Relaxed crystal structures

NaBNH5 (Pbca), relaxed in r2SCAN+rVV10:
{"group": "Pbca", "cell": {"a": 5.531, "b": 7.218, "c": 14.15}, "sites": [["Na", "8c", 0.0791, 0.0403, 0.1679], ["B", "8c", 0.053, 0.5914, 0.8577], ["N", "8c", 0.236, 0.0756, 0.9275], ["H", "8c", 0.006, 0.5648, 0.1701], ["H", "8c", 0.116, 0.6832, 0.788], ["H", "8c", 0.1345, 0.1658, 0.6106], ["H", "8c", 0.1819, 0.2013, 0.9518], ["H", "8c", 0.22, 0.5013, 0.9859]]}

Na2(BH4)Cl (P4/nbm), relaxed in r2SCAN+rVV10:
{"group": "P4/nbm", "origin": 1, "cell": {"a": 5.734, "c": 5.761}, "sites": [["Na", "2a", 0, 0, 0], ["Na", "2d", 0, 0.5, 0.5], ["B", "2c", 0, 0.5, 0], ["Cl", "2b", 0, 0, 0.5], ["H", "8m", 0.1224, 0.6224, 0.1226]]}

NaSiBO4 (I-4), relaxed in r2SCAN+rVV10:
{"group": "I-4", "cell": {"a": 4.682, "c": 6.77}, "sites": [["Na", "2b", 0, 0, 0.5], ["B", "2c", 0, 0.5, 0.25], ["Si", "2a", 0, 0, 0], ["O", "8g", 0.1178, 0.2654, 0.131]]}

Na4Si3B3O12Br (P-43n), relaxed in r2SCAN+rVV10:
{"group": "P-43n", "cell": {"a": 8.338}, "sites": [["Na", "8e", 0.1897, 0.1897, 0.1897], ["B", "6d", 0.25, 0, 0.5], ["Si", "6c", 0.25, 0.5, 0], ["O", "24i", 0.1541, 0.1412, 0.4554], ["Br", "2a", 0, 0, 0]]}

Na4Si3B3O12I (P-43n), relaxed in r2SCAN+rVV10:
{"group": "P-43n", "cell": {"a": 8.408}, "sites": [["Na", "8e", 0.2055, 0.2055, 0.2055], ["B", "6d", 0.25, 0, 0.5], ["Si", "6c", 0.25, 0.5, 0], ["O", "24i", 0.1552, 0.1426, 0.465], ["I", "2a", 0, 0, 0]]}

Na2Hf(BO3)2 (R-3), relaxed in r2SCAN+rVV10:
{"group": "R-3", "cell": {"a": 5.046, "c": 16.396}, "sites": [["Hf", "3a", 0, 0, 0], ["Na", "6c", 0, 0, 0.1977], ["B", "6c", 0, 0, 0.5905], ["O", "18f", 0.2607, 0.365, 0.077]]}

NaTa(BO3)2 (R-3), relaxed in r2SCAN+rVV10:
{"group": "R-3", "cell": {"a": 4.886, "c": 15.53}, "sites": [["Ta", "3a", 0, 0, 0], ["Na", "3b", 0, 0, 0.5], ["B", "6c", 0, 0, 0.259], ["O", "18f", 0.3628, 0.2793, 0.0741]]}

Na2(BH4)Cl (I41/a), relaxed in r2SCAN+rVV10:
{"group": "I4_1/a", "origin": 1, "cell": {"a": 5.751, "c": 11.45}, "sites": [["B", "4a", 0, 0, 0], ["Cl", "4b", 0, 0, 0.5], ["Na", "8e", 0, 0, 0.2549], ["H", "16f", 0.1259, 0.1185, 0.0615]]}

Na2(BH4)Cl (P-3m1), relaxed in r2SCAN+rVV10:
{"group": "P-3m1", "cell": {"a": 4.079, "c": 13.291}, "sites": [["Cl", "1a", 0, 0, 0], ["Cl", "1b", 0, 0, 0.5], ["Na", "2d", "1/3", "2/3", 0.1199], ["Na", "2d", "1/3", "2/3", 0.3806], ["B", "2d", "1/3", "2/3", 0.7487], ["H", "2d", "1/3", "2/3", 0.6566], ["H", "6i", 0.171, 0.829, 0.7779]]}

Na2(BH4)Br (I41/a), relaxed in r2SCAN+rVV10:
{"group": "I4_1/a", "origin": 1, "cell": {"a": 5.912, "c": 11.782}, "sites": [["B", "4a", 0, 0, 0], ["Br", "4b", 0, 0, 0.5], ["Na", "8e", 0, 0, 0.2473], ["H", "16f", 0.1226, 0.1162, 0.0596]]}

Na4(BH4)3Br (P-42m), relaxed in r2SCAN+rVV10:
{"group": "P-42m", "cell": {"a": 5.967, "c": 5.838}, "sites": [["Br", "1a", 0, 0, 0], ["B", "1d", 0.5, 0.5, 0], ["B", "2f", 0.5, 0, 0.5], ["Na", "1b", 0.5, 0.5, 0.5], ["Na", "1c", 0, 0, 0.5], ["Na", "2e", 0.5, 0, 0], ["H", "4n", 0.6186, 0.6186, 0.1201], ["H", "8o", 0.6181, 0.1178, 0.3796]]}

Na4(BH4)3Br (I-42m), relaxed in r2SCAN+rVV10:
{"group": "I-42m", "cell": {"a": 5.967, "c": 11.671}, "sites": [["Br", "2a", 0, 0, 0], ["B", "2b", 0, 0, 0.5], ["B", "4d", 0, 0.5, 0.25], ["Na", "4c", 0, 0.5, 0], ["Na", "4e", 0, 0, 0.2527], ["H", "8i", 0.6187, 0.6187, 0.06], ["H", "16j", 0.6229, 0.1127, 0.1897]]}

Na4(BH4)3Br (P2/c), relaxed in r2SCAN+rVV10:
{"group": "P2/c", "cell": {"a": 5.976, "b": 11.662, "c": 5.961, "beta": 90.03}, "sites": [["Br", "2e", 0, 0.1235, 0.25], ["B", "2f", 0.5, 0.8733, 0.25], ["B", "2e", 0, 0.6236, 0.25], ["B", "2f", 0.5, 0.3744, 0.25], ["Na", "2f", 0.5, 0.1244, 0.25], ["Na", "2f", 0.5, 0.6243, 0.25], ["Na", "2e", 0, 0.3769, 0.25], ["Na", "2e", 0, 0.8713, 0.25], ["H", "4g", 0.6178, 0.8131, 0.3694], ["H", "4g", 0.6192, 0.9334, 0.1322], ["H", "4g", 0.1146, 0.6837, 0.3715], ["H", "4g", 0.121, 0.5635, 0.135], ["H", "4g", 0.6214, 0.3143, 0.3646], ["H", "4g", 0.6144, 0.4347, 0.1287]]}
